Relaxed structures from a DFT study of interstitial S at the 30° Shockley partial in Si (Fd-3m)

They can include metastable forms and reference structures, such as a clean host or a free molecule. Learned potentials proposed many of the starting structures, and made any amorphous part.

The defect in the perfect supercell (SSi576), relaxed in r2SCAN:
577
Lattice="20.0042 -18.8602 0 20.0042 18.8602 0 0 0 15.3993" pbc="T T T"
Si 20 -18.859 0.001
Si 20.001 -16.5 0.001
Si 22.223 -15.72 0.001
Si 22.224 -13.362 0.002
Si 15.563 -13.339 0.001
Si 17.787 -12.562 0
Si 24.446 -12.584 0.001
Si 11.113 -10.203 0
Si 17.788 -10.207 0
Si 24.448 -10.223 0.002
Si 13.338 -9.422 0
Si 20.011 -9.427 -0.001
Si 26.671 -9.447 -0.001
Si 13.339 -7.067 0
Si 20.015 -7.071 -0.001
Si 8.888 -6.284 0
Si 15.564 -6.286 0
Si 22.238 -6.287 -0.001
Si 8.889 -3.929 0
Si 15.565 -3.931 0
Si 35.56 -3.926 0.014
Si 4.438 -3.145 0
Si 11.114 -3.148 0
Si 17.789 -3.148 0
Si 4.438 -0.791 0
Si 11.113 -0.794 0
Si 17.788 -0.793 0
Si 37.78 -0.778 0
Si 6.662 -0.012 0.001
Si 13.338 -0.013 0
Si 20.009 -0.004 -0.001
Si 26.677 0.01 -0.001
Si 33.345 0.044 0.009
Si 6.66 2.342 0.001
Si 13.338 2.341 0.001
Si 20.007 2.353 0
Si 26.672 2.369 0
Si 33.345 2.395 0.002
Si 8.886 3.119 0.003
Si 15.562 3.122 0.002
Si 22.228 3.143 -0.001
Si 28.885 3.182 0.006
Si 35.57 3.168 0.002
Si 8.882 5.471 0.003
Si 15.563 5.476 0.005
Si 22.226 5.501 0
Si 28.888 5.532 0.002
Si 11.113 6.24 0.011
Si 17.781 6.275 0.002
Si 24.446 6.292 0
Si 31.116 6.303 0.001
Si 11.104 8.588 0.01
Si 17.78 8.633 0.003
Si 24.445 8.648 0
Si 13.346 9.348 0.027
Si 20 9.426 0.001
Si 26.666 9.44 0
Si 20.001 11.784 0.004
Si 26.668 11.795 0
Si 15.565 12.569 -0.001
Si 22.222 12.572 0.002
Si 22.22 14.929 0.001
Si 17.779 15.719 0.004
Si 31.107 -2.963 0.087
Si 31.089 -0.64 0.05
Si 13.379 11.7 0.098
Si 18.892 -15.712 1.926
Si 18.893 -13.354 1.926
Si 25.559 -13.367 1.926
Si 14.449 -12.559 1.926
Si 21.116 -12.573 1.926
Si 14.45 -10.205 1.925
Si 21.118 -10.216 1.926
Si 27.783 -10.229 1.925
Si 10 -9.421 1.925
Si 16.675 -9.425 1.925
Si 23.34 -9.433 1.926
Si 10.001 -7.066 1.925
Si 16.677 -7.07 1.924
Si 23.352 -7.075 1.921
Si 30.004 -7.089 1.932
Si 12.226 -6.285 1.925
Si 18.902 -6.289 1.924
Si 25.579 -6.292 1.917
Si 32.213 -6.276 1.939
Si 5.551 -3.927 1.924
Si 12.227 -3.93 1.925
Si 18.904 -3.933 1.923
Si 25.584 -3.931 1.916
Si 32.24 -3.906 1.929
Si 27.815 -3.154 1.898
Si 7.776 -3.147 1.925
Si 14.452 -3.149 1.925
Si 21.127 -3.146 1.923
Si 34.457 -3.127 1.936
Si 1.107 -0.785 1.926
Si 7.776 -0.793 1.926
Si 14.451 -0.794 1.925
Si 21.123 -0.789 1.923
Si 27.788 -0.784 1.92
Si 34.451 -0.768 1.928
Si 3.33 -0.002 1.925
Si 10.001 -0.013 1.926
Si 16.675 -0.011 1.925
Si 23.344 -0.001 1.922
Si 36.674 0.011 1.927
Si 10 2.341 1.928
Si 16.674 2.344 1.927
Si 3.331 2.355 1.926
Si 23.34 2.358 1.923
Si 29.99 2.425 1.946
Si 36.674 2.368 1.926
Si 5.554 3.136 1.926
Si 12.226 3.117 1.93
Si 18.894 3.137 1.925
Si 25.56 3.151 1.925
Si 32.227 3.169 1.93
Si 12.226 5.469 1.935
Si 18.893 5.494 1.926
Si 25.559 5.509 1.925
Si 32.229 5.522 1.927
Si 14.453 6.244 1.938
Si 7.778 6.273 1.926
Si 21.113 6.285 1.925
Si 27.776 6.308 1.927
Si 14.456 8.592 1.948
Si 21.112 8.643 1.926
Si 27.778 8.661 1.926
Si 10.003 9.411 1.927
Si 16.665 9.421 1.926
Si 23.333 9.433 1.925
Si 16.668 11.784 1.931
Si 23.333 11.789 1.927
Si 18.89 12.572 1.929
Si 25.554 12.579 1.924
Si 18.89 14.932 1.929
Si 21.112 15.717 1.927
Si 29.978 0.085 1.966
Si 15.559 -13.35 3.85
Si 22.227 -13.36 3.85
Si 24.451 -12.577 3.85
Si 11.112 -10.202 3.85
Si 17.785 -10.212 3.85
Si 24.453 -10.219 3.85
Si 13.337 -9.423 3.85
Si 26.676 -9.435 3.85
Si 13.339 -7.068 3.849
Si 20.015 -7.073 3.848
Si 26.68 -7.076 3.85
Si 8.888 -6.283 3.849
Si 15.564 -6.288 3.849
Si 22.24 -6.289 3.847
Si 8.889 -3.928 3.85
Si 15.566 -3.933 3.848
Si 22.242 -3.931 3.846
Si 28.902 -3.929 3.844
Si 17.791 -3.152 3.847
Si 11.114 -3.148 3.85
Si 24.467 -3.146 3.844
Si 17.789 -0.798 3.846
Si 24.454 -0.787 3.848
Si 31.114 -0.768 3.849
Si 6.665 -0.004 3.85
Si 20.009 -0.005 3.847
Si 26.675 0.001 3.846
Si 20.007 2.352 3.848
Si 26.672 2.363 3.848
Si 22.227 3.143 3.847
Si 22.226 5.5 3.848
Si 24.445 6.293 3.848
Si 24.445 8.65 3.849
Si 13.333 9.426 3.849
Si 26.664 9.448 3.846
Si 26.667 11.8 3.848
Si 20.002 -18.858 3.851
Si 20.003 -16.5 3.85
Si 22.226 -15.717 3.85
Si 17.782 -12.569 3.85
Si 20.008 -9.43 3.85
Si 28.902 -6.289 3.857
Si 35.564 -3.925 3.857
Si 4.441 -3.142 3.85
Si 31.12 -3.133 3.859
Si 4.441 -0.786 3.85
Si 11.114 -0.794 3.851
Si 37.783 -0.781 3.852
Si 13.339 -0.014 3.851
Si 33.337 0.014 3.853
Si 13.34 2.34 3.853
Si 6.666 2.352 3.85
Si 33.338 2.372 3.851
Si 8.89 3.134 3.85
Si 15.564 3.122 3.855
Si 28.881 3.186 3.865
Si 35.562 3.153 3.851
Si 8.891 5.491 3.851
Si 15.565 5.477 3.861
Si 28.885 5.536 3.857
Si 11.115 6.273 3.852
Si 17.781 6.28 3.851
Si 31.114 6.303 3.851
Si 11.114 8.632 3.854
Si 17.778 8.64 3.852
Si 20 9.429 3.851
Si 13.331 11.793 3.863
Si 19.999 11.787 3.855
Si 15.555 12.576 3.854
Si 22.221 12.575 3.852
Si 22.223 14.932 3.851
Si 17.781 15.721 3.854
Si 18.892 -15.713 5.775
Si 18.894 -13.356 5.774
Si 25.561 -13.363 5.775
Si 14.447 -12.565 5.774
Si 21.117 -12.573 5.774
Si 14.449 -10.209 5.774
Si 21.12 -10.216 5.774
Si 27.786 -10.221 5.776
Si 9.999 -9.418 5.773
Si 16.673 -9.427 5.774
Si 23.343 -9.432 5.775
Si 10.001 -7.064 5.774
Si 16.677 -7.071 5.774
Si 23.348 -7.074 5.775
Si 30.01 -7.075 5.785
Si 12.226 -6.285 5.774
Si 18.901 -6.289 5.773
Si 25.571 -6.289 5.776
Si 32.23 -6.283 5.798
Si 5.553 -3.926 5.775
Si 12.228 -3.931 5.774
Si 18.903 -3.933 5.772
Si 25.572 -3.93 5.774
Si 32.226 -3.92 5.791
Si 14.453 -3.152 5.774
Si 7.777 -3.144 5.774
Si 21.127 -3.147 5.771
Si 27.795 -3.143 5.774
Si 34.449 -3.137 5.78
Si 1.108 -0.785 5.775
Si 7.777 -0.789 5.774
Si 14.454 -0.799 5.773
Si 21.12 -0.79 5.772
Si 27.786 -0.782 5.773
Si 34.448 -0.778 5.777
Si 3.331 0 5.775
Si 10.002 -0.008 5.774
Si 16.679 -0.021 5.771
Si 23.34 -0.001 5.771
Si 30.005 0.015 5.773
Si 36.671 0.006 5.776
Si 10.002 2.349 5.774
Si 16.681 2.331 5.77
Si 3.332 2.357 5.775
Si 23.337 2.358 5.772
Si 30.002 2.377 5.773
Si 36.673 2.364 5.775
Si 5.556 3.14 5.774
Si 12.226 3.13 5.774
Si 18.896 3.135 5.773
Si 25.556 3.15 5.77
Si 32.225 3.159 5.774
Si 12.226 5.488 5.775
Si 18.896 5.494 5.773
Si 25.556 5.51 5.771
Si 32.227 5.515 5.774
Si 7.78 6.28 5.775
Si 14.446 6.279 5.775
Si 21.116 6.285 5.773
Si 27.768 6.327 5.769
Si 14.442 8.643 5.777
Si 21.114 8.643 5.774
Si 27.774 8.674 5.771
Si 10.005 9.425 5.779
Si 16.666 9.428 5.777
Si 23.334 9.433 5.774
Si 16.662 11.787 5.782
Si 23.334 11.79 5.775
Si 18.885 12.574 5.779
Si 25.556 12.58 5.775
Si 18.891 14.932 5.778
Si 21.113 15.718 5.776
Si 20.001 -18.858 7.7
Si 20.003 -16.5 7.699
Si 22.225 -15.717 7.699
Si 22.227 -13.36 7.699
Si 15.559 -13.35 7.698
Si 17.782 -12.569 7.698
Si 24.45 -12.576 7.699
Si 11.113 -10.2 7.697
Si 17.784 -10.212 7.698
Si 24.453 -10.219 7.7
Si 13.338 -9.421 7.698
Si 20.007 -9.43 7.698
Si 26.677 -9.434 7.702
Si 13.34 -7.067 7.699
Si 20.012 -7.073 7.699
Si 26.682 -7.075 7.703
Si 8.888 -6.284 7.699
Si 15.565 -6.287 7.699
Si 22.235 -6.288 7.699
Si 28.905 -6.287 7.715
Si 8.889 -3.929 7.699
Si 15.566 -3.932 7.699
Si 22.236 -3.93 7.698
Si 28.901 -3.925 7.708
Si 35.561 -3.926 7.704
Si 17.791 -3.151 7.699
Si 4.441 -3.143 7.7
Si 11.114 -3.149 7.698
Si 24.459 -3.144 7.698
Si 31.122 -3.133 7.726
Si 4.441 -0.787 7.699
Si 11.114 -0.795 7.697
Si 17.789 -0.796 7.699
Si 24.45 -0.784 7.695
Si 31.113 -0.766 7.699
Si 37.782 -0.781 7.701
Si 6.665 -0.005 7.699
Si 13.339 -0.017 7.696
Si 20.01 -0.005 7.698
Si 26.668 0.01 7.692
Si 33.336 0.016 7.699
Si 13.34 2.337 7.693
Si 6.666 2.352 7.699
Si 20.007 2.352 7.698
Si 26.668 2.371 7.693
Si 33.338 2.374 7.698
Si 8.89 3.133 7.698
Si 15.567 3.112 7.688
Si 22.227 3.142 7.698
Si 28.874 3.202 7.67
Si 35.562 3.153 7.699
Si 8.891 5.49 7.699
Si 15.571 5.462 7.679
Si 22.226 5.5 7.699
Si 28.882 5.547 7.683
Si 11.114 6.272 7.699
Si 17.783 6.277 7.697
Si 24.446 6.292 7.698
Si 31.114 6.306 7.695
Si 11.114 8.632 7.702
Si 17.782 8.637 7.697
Si 24.445 8.649 7.699
Si 13.332 9.428 7.705
Si 20.002 9.427 7.698
Si 26.664 9.445 7.7
Si 13.323 11.798 7.741
Si 20 11.785 7.7
Si 26.667 11.798 7.7
Si 15.549 12.574 7.71
Si 22.222 12.574 7.7
Si 22.223 14.931 7.7
Si 17.778 15.72 7.702
Si 18.892 -15.711 9.623
Si 18.893 -13.354 9.623
Si 25.558 -13.368 9.623
Si 14.45 -12.556 9.621
Si 21.115 -12.573 9.623
Si 14.451 -10.202 9.623
Si 21.117 -10.215 9.623
Si 27.784 -10.23 9.625
Si 10 -9.421 9.623
Si 16.675 -9.424 9.623
Si 23.339 -9.432 9.622
Si 10.001 -7.066 9.624
Si 16.678 -7.069 9.624
Si 23.346 -7.073 9.624
Si 30.008 -7.086 9.645
Si 12.226 -6.285 9.624
Si 18.902 -6.287 9.625
Si 25.57 -6.289 9.627
Si 5.551 -3.928 9.625
Si 12.227 -3.93 9.624
Si 18.903 -3.932 9.624
Si 25.571 -3.928 9.624
Si 7.776 -3.148 9.624
Si 14.452 -3.149 9.623
Si 21.126 -3.145 9.624
Si 27.792 -3.134 9.633
Si 34.449 -3.126 9.623
Si 1.106 -0.787 9.624
Si 7.776 -0.794 9.623
Si 14.451 -0.795 9.623
Si 21.122 -0.788 9.624
Si 27.779 -0.768 9.617
Si 34.449 -0.766 9.625
Si 3.329 -0.003 9.624
Si 10 -0.015 9.622
Si 16.675 -0.011 9.623
Si 23.343 0.001 9.623
Si 36.672 0.011 9.625
Si 29.961 0.121 9.554
Si 9.999 2.338 9.62
Si 16.674 2.344 9.621
Si 3.33 2.354 9.623
Si 23.34 2.359 9.623
Si 36.674 2.369 9.624
Si 29.982 2.451 9.588
Si 5.553 3.135 9.623
Si 12.226 3.113 9.617
Si 18.895 3.136 9.623
Si 25.559 3.152 9.621
Si 32.226 3.175 9.617
Si 12.227 5.463 9.613
Si 18.893 5.493 9.623
Si 25.558 5.509 9.622
Si 32.229 5.527 9.62
Si 14.46 6.22 9.6
Si 7.778 6.273 9.623
Si 21.114 6.284 9.624
Si 27.777 6.307 9.62
Si 14.469 8.559 9.579
Si 21.112 8.642 9.624
Si 27.778 8.661 9.623
Si 10.004 9.413 9.629
Si 16.667 9.415 9.622
Si 23.333 9.431 9.624
Si 16.666 11.779 9.629
Si 23.333 11.788 9.625
Si 18.888 12.569 9.626
Si 25.554 12.578 9.625
Si 18.889 14.929 9.626
Si 21.111 15.715 9.625
Si 32.223 -6.28 9.692
Si 32.229 -3.894 9.674
Si 20 -16.503 11.548
Si 22.222 -15.722 11.548
Si 22.222 -13.364 11.547
Si 15.565 -13.334 11.547
Si 17.789 -12.56 11.548
Si 24.444 -12.585 11.547
Si 11.113 -10.202 11.548
Si 17.788 -10.205 11.549
Si 24.445 -10.225 11.546
Si 13.338 -9.422 11.549
Si 20.012 -9.426 11.549
Si 26.666 -9.448 11.547
Si 13.339 -7.067 11.549
Si 20.015 -7.07 11.55
Si 26.687 -7.082 11.548
Si 8.888 -6.284 11.549
Si 15.564 -6.286 11.549
Si 8.889 -3.93 11.549
Si 15.565 -3.931 11.549
Si 22.24 -3.928 11.55
Si 35.554 -3.94 11.536
Si 4.438 -3.147 11.55
Si 11.114 -3.148 11.549
Si 17.789 -3.148 11.549
Si 31.08 -2.86 11.47
Si 4.437 -0.792 11.549
Si 11.114 -0.794 11.548
Si 17.788 -0.793 11.548
Si 24.456 -0.783 11.548
Si 37.777 -0.784 11.55
Si 31.069 -0.561 11.474
Si 6.662 -0.013 11.548
Si 13.338 -0.013 11.548
Si 20.009 -0.004 11.548
Si 26.675 0.013 11.547
Si 40.002 -0.002 11.549
Si 33.343 0.057 11.538
Si 6.659 2.34 11.548
Si 13.338 2.341 11.548
Si 20.007 2.353 11.548
Si 26.671 2.371 11.547
Si 33.349 2.405 11.544
Si 8.884 3.115 11.545
Si 15.562 3.123 11.548
Si 22.228 3.143 11.548
Si 28.885 3.18 11.543
Si 35.572 3.175 11.546
Si 8.88 5.466 11.545
Si 15.562 5.477 11.546
Si 22.226 5.501 11.549
Si 28.888 5.53 11.547
Si 11.11 6.231 11.538
Si 17.781 6.275 11.548
Si 24.446 6.291 11.548
Si 31.116 6.303 11.547
Si 11.107 8.576 11.537
Si 17.779 8.633 11.548
Si 24.446 8.648 11.549
Si 13.365 9.283 11.5
Si 20 9.425 11.55
Si 26.666 9.44 11.549
Si 13.4 11.606 11.503
Si 26.668 11.795 11.549
Si 17.773 15.711 11.55
Si 22.239 -6.286 11.551
Si 28.917 -6.309 11.578
Si 28.93 -3.907 11.553
Si 24.463 -3.142 11.551
Si 19.999 11.783 11.551
Si 15.558 12.55 11.564
Si 22.221 12.571 11.55
Si 22.22 14.928 11.55
S 31.393 -5.108 12.99
Si 18.905 -15.696 13.474
Si 25.523 -13.413 13.473
Si 18.901 -13.343 13.474
Si 14.45 -12.558 13.474
Si 21.123 -12.566 13.474
Si 27.7 -10.335 13.471
Si 14.451 -10.204 13.474
Si 21.123 -10.211 13.474
Si 10 -9.421 13.474
Si 16.675 -9.424 13.474
Si 23.346 -9.429 13.474
Si 29.918 -7.355 13.485
Si 10.001 -7.066 13.474
Si 16.677 -7.069 13.474
Si 23.354 -7.071 13.475
Si 32.244 -6.958 13.498
Si 12.226 -6.285 13.474
Si 18.901 -6.287 13.474
Si 25.579 -6.29 13.472
Si 5.551 -3.929 13.475
Si 12.227 -3.93 13.474
Si 18.902 -3.931 13.474
Si 25.583 -3.929 13.473
Si 32.251 -3.257 13.482
Si 7.776 -3.147 13.474
Si 14.452 -3.149 13.474
Si 21.125 -3.145 13.474
Si 27.804 -3.13 13.466
Si 34.55 -3.054 13.471
Si 1.099 -0.795 13.474
Si 7.775 -0.793 13.474
Si 14.451 -0.794 13.474
Si 21.122 -0.787 13.473
Si 27.79 -0.769 13.472
Si 34.478 -0.703 13.472
Si 3.32 -0.016 13.474
Si 10 -0.012 13.474
Si 16.675 -0.012 13.474
Si 23.344 0.001 13.473
Si 29.993 0.069 13.476
Si 36.697 0.052 13.473
Si 3.314 2.335 13.474
Si 9.999 2.342 13.474
Si 16.674 2.343 13.474
Si 23.34 2.359 13.473
Si 29.995 2.413 13.478
Si 36.688 2.4 13.473
Si 5.534 3.103 13.474
Si 12.225 3.121 13.474
Si 18.895 3.136 13.474
Si 25.56 3.152 13.473
Si 32.228 3.17 13.474
Si 12.223 5.474 13.475
Si 18.893 5.494 13.474
Si 25.558 5.509 13.474
Si 32.229 5.524 13.474
Si 7.735 6.195 13.473
Si 14.451 6.249 13.478
Si 21.114 6.284 13.474
Si 27.777 6.307 13.474
Si 14.454 8.6 13.476
Si 21.112 8.642 13.475
Si 27.779 8.66 13.474
Si 9.912 9.207 13.472
Si 16.668 9.411 13.476
Si 23.333 9.431 13.474
Si 16.675 11.77 13.481
Si 23.333 11.788 13.475
Si 18.891 12.567 13.479
Si 25.555 12.576 13.475
Si 18.883 14.925 13.476
Si 21.105 15.71 13.475
Si 26.699 -7.08 15.392
Si 28.94 -6.321 15.38
Si 22.241 -3.929 15.397
Si 28.949 -3.935 15.364
Si 24.465 -3.144 15.395
Si 24.457 -0.785 15.397
